Relaxed point defects in K4PdPtAs4 (C2/m)

Each is one defect in a periodic cell, named by the atoms that it adds and removes. Nearby atoms may have rearranged, and its site needn't be the most stable one. Unless it was free, the lattice is the bulk crystal's, which may come from another functional.

As in place of one K atom (As21K19Pd5Pt5, charge -1, atomic moments summing to 0.7 μB), relaxed in r2SCAN+rVV10:
50
Lattice="7.1686 3.196 -6.0101 7.1471 -9.5881 -0.0248 -7.1256 -9.5881 -5.9605" pbc="T T T"
As 5.619 -14.793 -10.497
K 1.909 -8.784 -10.47
K 2.936 -12.696 -10.417
As 5.68 -10.834 -10.408
Pt 0.05 -12.956 -8.887
Pt 7.163 -9.508 -8.892
Pt 0.073 -6.376 -8.944
K 5.955 -12.794 -7.585
K -0.872 -9.583 -7.564
K 4.263 -16.1 -7.511
As 1.664 -11.609 -7.464
K 4.214 -9.602 -7.452
K 5.883 -6.421 -7.538
As 8.725 -4.48 -7.508
As 1.678 -14.041 -7.37
As 8.771 -10.814 -7.425
As 8.775 -8.384 -7.371
As 1.666 -7.516 -7.369
As 1.539 -5.125 -7.351
K 4.222 -3.258 -7.396
K 5.863 -0.167 -7.357
As -4.114 -9.56 -6.827
Pd 7.187 -3.237 -5.952
Pd 0.038 -12.771 -5.919
Pd 7.146 -9.625 -5.923
Pd -0.041 -6.425 -5.891
K 1.848 -16.728 -4.498
As 5.411 -10.809 -4.513
As 5.461 -8.379 -4.52
K 8.247 -6.326 -4.541
As 5.489 -4.37 -4.461
K 1.013 -3.254 -4.476
As 5.672 1.971 -4.52
K 2.851 -12.908 -4.412
As -1.634 -11.603 -4.431
K 1.182 -9.618 -4.433
As -1.628 -7.65 -4.364
K 2.883 -6.366 -4.408
As -1.691 -5.232 -4.422
As 5.724 -1.949 -4.41
K 2.99 -0.023 -4.344
Pt 7.121 -9.607 -3.042
Pt -0.03 -6.309 -2.911
As 8.403 -8.027 -1.687
As 1.273 -1.553 -1.628
K 4.183 -9.587 -1.507
K 4.217 -3.046 -1.509
K 5.789 -6.239 -1.384
As 1.663 -5.232 -1.42
Pd 7.081 -9.575 -0.186

As in place of one Pd atom (As21K20Pd4Pt5, charge -1), relaxed in r2SCAN+rVV10:
50
Lattice="7.1686 3.196 -6.0101 7.1471 -9.5881 -0.0248 -7.1256 -9.5881 -5.9605" pbc="T T T"
K 2.984 -6.379 -10.567
K 8.259 -12.908 -10.55
K 2.895 -12.66 -10.476
As 5.569 -10.814 -10.467
K 1.105 -9.442 -10.486
As 5.305 -14.729 -10.362
Pt -0.035 -6.369 -9.055
Pt 7.152 -9.56 -8.981
As 1.96 -18.014 -7.657
As 1.568 -7.61 -7.568
As 1.645 -5.199 -7.594
K 4.267 -3.166 -7.561
K 5.974 -12.789 -7.503
As 1.581 -11.535 -7.46
As 8.736 -10.837 -7.516
K 4.231 -9.562 -7.456
K -1.354 -9.547 -7.541
As 8.754 -8.411 -7.467
K 6.032 -6.382 -7.513
As 8.827 -4.395 -7.535
K 4.252 -15.861 -7.409
As 1.625 -13.957 -7.444
Pd 0.003 -12.772 -5.957
Pd 7.146 -9.645 -5.965
Pd 0.047 -6.337 -6.03
Pd 7.192 -3.212 -6.043
As 5.573 -2.024 -4.556
K 2.948 -0.116 -4.596
As -1.634 -11.59 -4.468
K 1.156 -9.6 -4.488
As -1.566 -7.567 -4.53
K 2.964 -6.422 -4.545
K 8.547 -6.435 -4.462
As -1.542 -5.141 -4.482
As 5.612 -4.446 -4.541
K 1.226 -3.192 -4.497
K 2.928 -12.811 -4.436
As 5.55 -10.783 -4.401
As 5.626 -8.372 -4.429
As 5.24 2.035 -4.346
Pt 0.041 -6.421 -3.019
Pt 7.161 -3.198 -3.02
Pt 7.229 -9.61 -2.939
As 1.901 -1.251 -1.645
K 6.093 -6.536 -1.516
As 1.627 -5.17 -1.533
K 4.3 -3.324 -1.525
K -1.06 -3.07 -1.45
K 4.208 -9.606 -1.433
As 7.151 -9.586 -0.034

As in place of one Pd atom (As21K20Pd4Pt5, charge -2, atomic moments summing to 0.4 μB), relaxed in r2SCAN+rVV10:
50
Lattice="7.1686 3.196 -6.0101 7.1471 -9.5881 -0.0248 -7.1256 -9.5881 -5.9605" pbc="T T T"
K 2.995 -6.386 -10.55
K 8.291 -12.882 -10.526
K 2.897 -12.652 -10.48
As 5.588 -10.834 -10.483
K 1.09 -9.451 -10.487
As 5.327 -14.707 -10.363
Pt -0.021 -6.363 -9.053
Pt 7.16 -9.6 -8.979
As 1.937 -18.007 -7.648
As 1.547 -7.64 -7.564
As 1.624 -5.169 -7.58
K 4.259 -3.181 -7.559
K 5.958 -12.776 -7.497
As 1.574 -11.508 -7.471
As 8.737 -10.862 -7.506
K -1.354 -9.561 -7.524
K 4.231 -9.557 -7.466
As 8.746 -8.385 -7.482
K 6.032 -6.387 -7.513
As 8.8 -4.412 -7.542
K 4.252 -15.869 -7.417
As 1.618 -13.975 -7.447
Pd 0.014 -12.757 -5.959
Pd 7.158 -9.631 -5.965
Pd 0.037 -6.353 -6.034
Pd 7.18 -3.222 -6.041
As 5.578 -2.006 -4.552
K 2.945 -0.109 -4.586
As -1.606 -11.571 -4.457
K 1.158 -9.595 -4.489
As -1.556 -7.595 -4.517
K 2.964 -6.426 -4.534
K 8.547 -6.42 -4.477
As -1.541 -5.119 -4.493
As 5.619 -4.471 -4.529
K 1.241 -3.205 -4.504
K 2.936 -12.799 -4.441
As 5.571 -10.812 -4.417
As 5.648 -8.343 -4.435
As 5.258 2.028 -4.353
Pt 0.034 -6.384 -3.022
Pt 7.16 -3.197 -3.019
Pt 7.216 -9.619 -2.944
As 1.876 -1.274 -1.642
K 6.106 -6.528 -1.513
As 1.608 -5.148 -1.518
K 4.298 -3.33 -1.52
K -1.092 -3.096 -1.473
K 4.199 -9.599 -1.45
As 0.004 0.001 -0.006

One As vacancy (As39K40Pd10Pt10, charge +1), relaxed in r2SCAN+rVV10:
99
Lattice="7.1041 3.196 11.9459 14.2943 0 -0.0496 7.1471 15.9802 -0.0248" pbc="T T T"
Pd 7.191 3.165 -0.009
Pd 14.29 6.319 -0.047
Pd 21.399 15.995 -0.005
K 17.216 6.342 1.446
As 12.658 7.503 1.443
As 19.816 10.785 1.415
As 12.707 11.512 1.431
K 17.236 12.808 1.43
As 12.664 13.935 1.429
As 19.711 15.078 1.406
As 5.558 1.964 1.48
K 10.148 2.999 1.475
K 15.424 3.132 1.462
As 5.58 4.386 1.48
As 12.686 5.077 1.452
K 8.371 6.353 1.484
As 5.534 8.365 1.465
K 15.487 9.545 1.464
K 10.068 9.557 1.459
K 8.248 12.747 1.484
K 15.413 15.908 1.457
K 10.098 15.96 1.461
Pt 21.391 15.881 2.831
Pt 14.278 6.341 2.941
Pt 14.29 12.754 2.927
Pt 7.181 3.165 2.968
Pt 7.133 9.58 2.961
As 15.913 1.192 4.356
As 15.901 5.137 4.436
K 5.97 6.38 4.432
K 11.36 6.382 4.446
As 15.873 7.558 4.428
K 18.496 9.538 4.411
K 13.105 9.559 4.418
As 15.891 11.543 4.426
K 20.184 12.726 4.387
K 11.35 12.776 4.415
As 15.887 13.962 4.431
As 22.949 14.785 4.406
K 13.136 15.968 4.431
As 8.786 1.958 4.471
K 4.246 3.185 4.456
K 13.103 3.202 4.478
As 8.767 4.38 4.464
As 8.742 8.373 4.452
As 8.737 10.795 4.46
K 18.498 15.929 4.456
Pd 14.283 6.343 5.939
Pd 14.271 12.748 5.923
Pd 21.401 16.053 5.864
Pd 7.162 3.16 5.972
Pd 7.128 9.573 5.956
As 5.537 4.417 7.42
K 8.337 6.403 7.447
K 17.191 6.378 7.422
As 12.692 7.578 7.438
As 19.812 8.353 7.395
K 15.455 9.569 7.45
As 19.809 10.774 7.411
As 12.658 11.546 7.423
K 22.597 12.743 7.429
K 17.191 12.763 7.429
As 12.644 13.969 7.405
As 19.827 14.766 7.362
K 15.447 15.938 7.442
K 24.344 15.98 7.405
As 19.796 17.191 7.427
K 10.042 3.198 7.463
K 15.458 3.189 7.451
As 12.666 5.158 7.457
K 10.052 9.561 7.453
As 12.689 17.975 7.466
Pt 14.287 6.377 8.943
Pt 21.414 9.56 8.902
Pt 14.252 12.774 8.915
Pt 21.422 15.941 8.876
Pt 7.103 3.284 8.993
K 20.241 6.416 10.3
K 13.105 3.197 10.399
K 18.468 3.155 10.353
As 15.904 5.154 10.431
K 11.376 6.391 10.446
As 15.894 7.578 10.439
As 8.733 8.338 10.441
K 13.094 9.57 10.412
K 18.479 9.581 10.395
As 22.999 10.756 10.418
As 15.856 11.568 10.413
K 11.327 12.732 10.412
K 20.232 12.752 10.378
As 15.859 13.989 10.41
As 23.02 14.74 10.382
K 13.019 15.919 10.398
K 18.473 15.982 10.398
As 23.01 17.162 10.38
As 8.77 4.383 10.503
As 15.759 17.967 10.453
Pd 14.245 12.775 11.912
Pd 21.403 15.942 11.876

One K vacancy (As40K39Pd10Pt10, charge -1), relaxed in r2SCAN+rVV10:
99
Lattice="7.1041 3.196 11.9459 14.2943 0 -0.0496 7.1471 15.9802 -0.0248" pbc="T T T"
Pd 14.273 6.318 -0.045
Pd 7.133 9.644 -0.015
Pd 7.207 15.981 -0.017
As 12.743 1.215 1.442
As 12.612 5.135 1.449
K 17.191 6.401 1.435
As 12.682 7.563 1.444
As 19.767 10.831 1.421
As 12.652 11.529 1.445
K 17.098 13.098 1.427
As 19.895 14.771 1.422
As 5.653 2.032 1.48
K 9.939 2.875 1.474
K 15.501 3.202 1.467
As 5.51 4.453 1.462
K 8.363 6.343 1.493
As 5.538 8.401 1.475
K 10.054 9.57 1.48
K 15.505 9.626 1.457
K 8.353 12.775 1.496
As 12.801 13.951 1.453
K 10.154 15.975 1.484
Pt 14.264 6.314 2.935
Pt 21.483 15.994 2.915
Pt 7.139 3.358 3.003
Pt 7.117 9.659 2.966
Pt 14.293 12.631 2.971
K 13.367 16.002 4.153
K 18.449 15.988 4.347
K 13.084 3.182 4.421
As 15.883 5.146 4.443
K 5.93 6.415 4.438
K 11.348 6.403 4.437
As 15.882 7.57 4.398
As 8.724 8.41 4.445
K 13.084 9.558 4.414
K 18.501 9.567 4.414
K 11.378 12.825 4.442
K 20.216 12.81 4.389
As 15.914 1.208 4.459
As 8.749 2.095 4.493
K 4.238 3.164 4.468
As 8.729 4.506 4.537
As 8.733 10.834 4.472
As 15.89 11.481 4.501
As 15.896 13.894 4.457
As 8.754 14.761 4.472
Pd 14.268 6.39 5.919
Pd 21.41 9.604 5.908
Pd 21.403 15.977 5.891
Pd 7.114 3.239 5.999
Pd 14.267 12.735 5.959
As 12.673 5.171 7.431
K 17.179 6.394 7.4
As 12.627 7.595 7.402
As 19.799 8.368 7.395
As 19.794 10.789 7.418
K 22.568 12.777 7.409
As 12.675 13.995 7.432
As 19.76 14.765 7.364
K 15.444 15.982 7.422
K 24.356 15.956 7.364
As 19.805 17.188 7.398
As 12.662 17.958 7.445
K 10.061 3.207 7.49
K 15.437 3.172 7.461
As 19.765 4.402 7.454
K 8.276 6.374 7.483
K 10.026 9.586 7.455
K 15.42 9.57 7.456
As 12.63 11.571 7.466
K 17.18 12.764 7.454
Pt 14.259 6.42 8.901
Pt 21.398 9.563 8.906
Pt 14.259 12.781 8.944
Pt 21.397 15.917 8.864
Pt 7.106 3.186 8.976
As 23.005 14.68 10.338
As 8.745 4.414 10.443
As 15.88 5.265 10.396
K 11.365 6.359 10.427
K 20.184 6.363 10.399
As 15.87 7.677 10.368
As 8.71 8.335 10.443
K 13.061 9.599 10.402
K 18.478 9.592 10.4
As 22.989 10.76 10.419
K 11.325 12.763 10.427
K 20.192 12.762 10.398
As 15.869 14.018 10.421
K 13.073 15.999 10.406
K 18.508 16.019 10.396
As 23.015 17.095 10.353
As 15.892 17.968 10.415
K 18.435 3.185 10.462
As 15.857 11.593 10.46
K 13.318 3.207 10.666
Pd 14.266 6.506 11.897
Pd 21.404 15.862 11.863
